Relaxed structures: Amm2 BaTiO3(010) on Pnnm InS(010)

4 cells of BaTiO3(010) on 5 of InS(010), with [100] along [001]; the film is strained by −0.4% and −1.3% in the plane and +0.9% along its normal. The learned potential PET-MAD placed the film on the substrate, for up to three pairs of terminations. DFT then relaxed up to 6 Å on each side of the interface, with the rest of the substrate held and the rest of the film rigid, and the same atoms of each slab alone.

The interface (28 Ba, 50 In, 84 O, 50 S and 28 Ti atoms), relaxed in r2SCAN+rVV10:
240
Lattice="3.9544 0 0 0 22.4384 0 0 0 60.48" pbc="T T F"
S 1.962 1.84 6.977
S 1.962 6.327 6.977
S 1.962 10.815 6.977
S 1.962 15.303 6.977
S 1.962 19.79 6.977
In 3.935 0.785 7.961
In 3.935 5.273 7.961
In 3.935 9.761 7.961
In 3.935 14.248 7.961
In 3.935 18.736 7.961
In 0.001 3.924 10.388
In 0.001 8.412 10.388
In 0.001 12.9 10.388
In 0.001 17.387 10.388
In 0.001 21.875 10.388
S 1.977 2.329 10.724
S 1.977 6.816 10.724
S 1.977 11.304 10.724
S 1.977 15.792 10.724
S 1.977 20.279 10.724
S 0 0.085 12.821
S 0 4.572 12.821
S 0 9.06 12.821
S 0 13.548 12.821
S 0 18.035 12.821
In 1.977 1.684 13.181
In 1.977 6.171 13.181
In 1.977 10.659 13.181
In 1.977 15.147 13.181
In 1.977 19.634 13.181
In 1.977 2.804 15.731
In 1.977 7.292 15.731
In 1.977 11.779 15.731
In 1.977 16.267 15.731
In 1.977 20.755 15.731
S 0 4.403 16.092
S 0 8.891 16.092
S 0 13.378 16.092
S 0 17.866 16.092
S 0 22.354 16.092
S 1.977 2.159 18.171
S 1.977 6.647 18.171
S 1.977 11.135 18.171
S 1.977 15.622 18.171
S 1.977 20.11 18.171
In 0 0.56 18.531
In 0 5.048 18.531
In 0 9.535 18.531
In 0 14.023 18.531
In 0 18.511 18.531
In 0 3.928 21.081
In 0 8.415 21.081
In 0 12.903 21.081
In 0 17.391 21.081
In 0 21.878 21.081
S 1.977 2.328 21.442
S 1.977 6.816 21.442
S 1.977 11.304 21.442
S 1.977 15.792 21.442
S 1.977 20.279 21.442
S 0 0.085 23.52
S 0 4.572 23.52
S 0 9.06 23.52
S 0 13.548 23.52
S 0 18.035 23.52
In 1.977 1.684 23.881
In 1.977 6.171 23.881
In 1.977 10.659 23.881
In 1.977 15.147 23.881
In 1.977 19.634 23.881
In 1.977 2.804 26.431
In 1.977 7.292 26.431
In 1.977 11.779 26.431
In 1.977 16.267 26.431
In 1.977 20.755 26.431
S 0 4.403 26.792
S 0 8.891 26.792
S 0 13.378 26.792
S 0 17.866 26.792
S 0 22.354 26.792
S 2.03 6.583 28.805
S 1.853 2.208 28.869
S 2.029 11.11 28.868
S 2.025 15.643 28.895
S 1.961 20.131 28.909
In 3.829 0.601 29.152
In 0.07 4.991 29.237
In 3.945 18.531 29.249
In 0.059 9.508 29.265
In 0.053 14.026 29.283
In 2.733 0.027 31.617
In 0.306 8.038 31.669
In 0.238 3.989 31.848
In 0.263 12.724 31.807
S 2.284 6.456 31.872
In 0.226 17.57 31.883
S 2.23 11.176 32.192
S 2.182 16.122 32.41
S 2.253 2.388 32.452
S 0.7 21.651 33.017
O 0.383 8.157 33.817
O 0.388 4.629 33.876
O 0.375 13.42 33.9
O 0.384 18.662 33.854
Ba 2.419 6.315 34.857
Ti 0.37 20.022 35.043
Ba 2.4 11.919 35.137
Ba 2.451 0.674 35.237
Ba 2.379 17.431 35.206
O 2.496 20.3 35.16
Ti 0.459 14.514 35.328
O 2.392 3.487 35.424
Ti 0.522 3.64 35.407
Ti 0.46 8.985 35.383
O 2.389 9.236 35.394
O 2.381 14.737 35.37
O 0.432 2.032 36.546
O 0.441 7.675 36.633
O 0.422 10.609 36.615
O 0.417 16.159 36.61
O 0.473 18.908 36.595
O 0.465 21.763 36.593
O 0.451 4.949 36.68
O 0.433 13.301 36.673
Ti 0.459 0.544 37.984
O 2.418 0.688 38.044
Ti 0.391 17.425 38.04
Ba 2.42 20.278 38.001
Ba 2.42 3.419 38.108
Ti 0.356 6.23 38.113
O 2.453 6.325 38.093
Ba 2.401 9.075 38.083
Ti 0.383 11.8 38.077
O 2.428 11.918 38.092
Ba 2.404 14.69 38.098
O 2.436 17.523 38.059
O 0.437 10.511 39.449
O 0.442 16.13 39.436
O 0.44 21.74 39.431
O 0.44 2.141 39.513
O 0.445 4.945 39.461
O 0.444 7.723 39.503
O 0.436 13.319 39.522
O 0.44 18.932 39.506
Ba 2.413 0.641 40.905
Ti 0.436 3.366 40.906
O 2.413 3.522 40.904
Ba 2.413 6.251 40.905
Ti 0.436 8.975 40.906
O 2.413 9.131 40.904
Ba 2.413 11.86 40.905
Ti 0.436 14.585 40.906
O 2.413 14.741 40.904
Ba 2.413 17.47 40.905
Ti 0.436 20.194 40.906
O 2.413 20.35 40.904
O 0.437 2.153 42.315
O 0.437 7.763 42.315
O 0.437 13.372 42.315
O 0.437 18.982 42.315
O 0.435 4.957 42.351
O 0.435 10.566 42.351
O 0.435 16.176 42.351
O 0.435 21.785 42.351
Ti 0.436 0.561 43.765
O 2.413 0.717 43.763
Ba 2.413 3.446 43.764
Ti 0.436 6.17 43.765
O 2.413 6.326 43.763
Ba 2.413 9.055 43.764
Ti 0.436 11.78 43.765
O 2.413 11.936 43.763
Ba 2.413 14.665 43.764
Ti 0.436 17.39 43.765
O 2.413 17.546 43.763
Ba 2.413 20.274 43.764
O 0.435 2.152 45.21
O 0.437 4.958 45.173
O 0.435 7.761 45.21
O 0.437 10.568 45.173
O 0.435 13.371 45.21
O 0.437 16.177 45.173
O 0.435 18.981 45.21
O 0.437 21.787 45.173
Ba 2.413 0.641 46.623
Ti 0.436 3.366 46.623
O 2.413 3.522 46.621
Ba 2.413 6.251 46.623
Ti 0.436 8.975 46.623
O 2.413 9.131 46.621
Ba 2.413 11.86 46.623
Ti 0.436 14.585 46.623
O 2.413 14.741 46.621
Ba 2.413 17.47 46.623
Ti 0.436 20.194 46.623
O 2.413 20.35 46.621
O 0.437 2.153 48.032
O 0.437 7.763 48.032
O 0.437 13.372 48.032
O 0.437 18.982 48.032
O 0.435 4.957 48.069
O 0.435 10.566 48.069
O 0.435 16.176 48.069
O 0.435 21.785 48.069
Ba 2.415 3.475 49.439
Ba 2.415 9.085 49.439
Ba 2.415 14.694 49.439
Ba 2.415 20.304 49.439
Ti 0.441 0.573 49.497
O 2.411 0.722 49.488
Ti 0.441 6.183 49.497
O 2.411 6.332 49.488
Ti 0.441 11.793 49.497
O 2.411 11.941 49.488
Ti 0.441 17.402 49.497
O 2.411 17.551 49.488
O 0.435 2.147 50.83
O 0.435 7.757 50.83
O 0.435 13.367 50.83
O 0.435 18.976 50.83
O 0.435 5.021 50.946
O 0.435 10.63 50.946
O 0.435 16.24 50.946
O 0.435 21.85 50.946
Ti 0.44 3.268 52.243
Ti 0.44 8.878 52.243
Ti 0.44 14.487 52.243
Ti 0.44 20.097 52.243
O 2.412 3.64 52.336
O 2.412 9.25 52.336
O 2.412 14.859 52.336
O 2.412 20.469 52.336
Ba 2.415 0.678 52.455
Ba 2.415 6.288 52.455
Ba 2.415 11.897 52.455
Ba 2.415 17.507 52.455
O 0.437 2.066 53.501
O 0.437 7.675 53.501
O 0.437 13.285 53.501
O 0.437 18.894 53.501

The strained slab of Amm2 BaTiO3(010) alone (28 Ba, 84 O and 28 Ti atoms), relaxed in r2SCAN+rVV10:
140
Lattice="3.9544 0 0 0 22.4384 0 0 0 33.6" pbc="T T F"
O 0.423 2.025 7.076
O 0.424 7.635 7.076
O 0.423 13.244 7.076
O 0.423 18.853 7.076
Ba 2.397 0.654 8.127
Ba 2.398 6.264 8.127
Ba 2.398 11.873 8.127
Ba 2.401 17.482 8.127
O 2.402 3.605 8.238
O 2.403 9.214 8.238
O 2.402 14.823 8.238
O 2.4 20.433 8.238
Ti 0.422 3.239 8.321
Ti 0.422 8.849 8.321
Ti 0.424 14.458 8.321
Ti 0.418 20.068 8.32
O 0.426 4.994 9.611
O 0.429 10.604 9.61
O 0.419 16.213 9.611
O 0.425 21.823 9.611
O 0.427 2.124 9.744
O 0.428 7.733 9.745
O 0.431 13.343 9.745
O 0.414 18.953 9.744
Ti 0.395 0.545 11.07
O 2.413 0.692 11.073
Ba 2.394 3.447 11.118
Ti 0.393 6.154 11.07
O 2.414 6.301 11.073
Ba 2.394 9.057 11.118
Ti 0.389 11.764 11.07
O 2.419 11.911 11.073
Ba 2.404 14.667 11.118
Ti 0.45 17.374 11.07
O 2.384 17.521 11.073
Ba 2.395 20.276 11.118
O 0.426 4.898 12.464
O 0.427 10.508 12.464
O 0.419 16.118 12.464
O 0.425 21.727 12.464
O 0.424 2.099 12.562
O 0.425 7.708 12.562
O 0.427 13.318 12.562
O 0.418 18.928 12.562
Ba 2.4 0.623 13.941
Ti 0.422 3.348 13.942
O 2.4 3.504 13.94
Ba 2.4 6.233 13.941
Ti 0.422 8.957 13.942
O 2.4 9.114 13.94
Ba 2.4 11.842 13.941
Ti 0.422 14.567 13.942
O 2.4 14.723 13.94
Ba 2.4 17.452 13.941
Ti 0.422 20.177 13.942
O 2.4 20.333 13.94
O 0.423 2.135 15.351
O 0.421 4.939 15.388
O 0.423 7.745 15.351
O 0.421 10.549 15.388
O 0.423 13.355 15.351
O 0.421 16.158 15.388
O 0.423 18.964 15.351
O 0.421 21.768 15.388
Ti 0.422 0.543 16.801
O 2.4 0.699 16.799
Ba 2.4 3.428 16.8
Ti 0.422 6.153 16.801
O 2.4 6.309 16.799
Ba 2.4 9.038 16.8
Ti 0.422 11.762 16.801
O 2.4 11.918 16.799
Ba 2.4 14.647 16.8
Ti 0.422 17.372 16.801
O 2.4 17.528 16.799
Ba 2.4 20.257 16.8
O 0.421 2.134 18.246
O 0.423 4.94 18.21
O 0.421 7.744 18.246
O 0.423 10.55 18.21
O 0.421 13.353 18.246
O 0.423 16.159 18.21
O 0.421 18.963 18.246
O 0.423 21.769 18.21
Ba 2.4 0.623 19.659
Ti 0.422 3.348 19.66
O 2.4 3.504 19.658
Ba 2.4 6.233 19.659
Ti 0.422 8.957 19.66
O 2.4 9.114 19.658
Ba 2.4 11.842 19.659
Ti 0.422 14.567 19.66
O 2.4 14.723 19.658
Ba 2.4 17.452 19.659
Ti 0.422 20.177 19.66
O 2.4 20.333 19.658
O 0.423 2.135 21.069
O 0.421 4.939 21.105
O 0.423 7.745 21.069
O 0.421 10.549 21.105
O 0.423 13.355 21.069
O 0.421 16.158 21.105
O 0.423 18.964 21.069
O 0.421 21.768 21.105
Ti 0.427 0.556 22.534
O 2.398 0.705 22.525
Ba 2.401 3.457 22.475
Ti 0.427 6.165 22.534
O 2.398 6.314 22.525
Ba 2.401 9.067 22.475
Ti 0.427 11.775 22.534
O 2.398 11.924 22.525
Ba 2.401 14.677 22.475
Ti 0.427 17.384 22.534
O 2.398 17.533 22.525
Ba 2.401 20.286 22.475
O 0.421 2.13 23.866
O 0.421 7.739 23.866
O 0.421 13.349 23.866
O 0.421 18.958 23.866
O 0.422 5.003 23.983
O 0.422 10.613 23.983
O 0.422 16.222 23.983
O 0.422 21.832 23.983
Ti 0.426 3.25 25.28
Ti 0.426 8.86 25.28
Ti 0.426 14.47 25.28
Ti 0.426 20.079 25.28
O 2.399 3.622 25.372
O 2.399 9.232 25.372
O 2.399 14.842 25.372
O 2.399 20.451 25.372
Ba 2.402 0.66 25.491
Ba 2.402 6.27 25.491
Ba 2.402 11.88 25.491
Ba 2.402 17.489 25.491
O 0.423 2.048 26.537
O 0.423 7.657 26.537
O 0.423 13.267 26.537
O 0.423 18.877 26.537
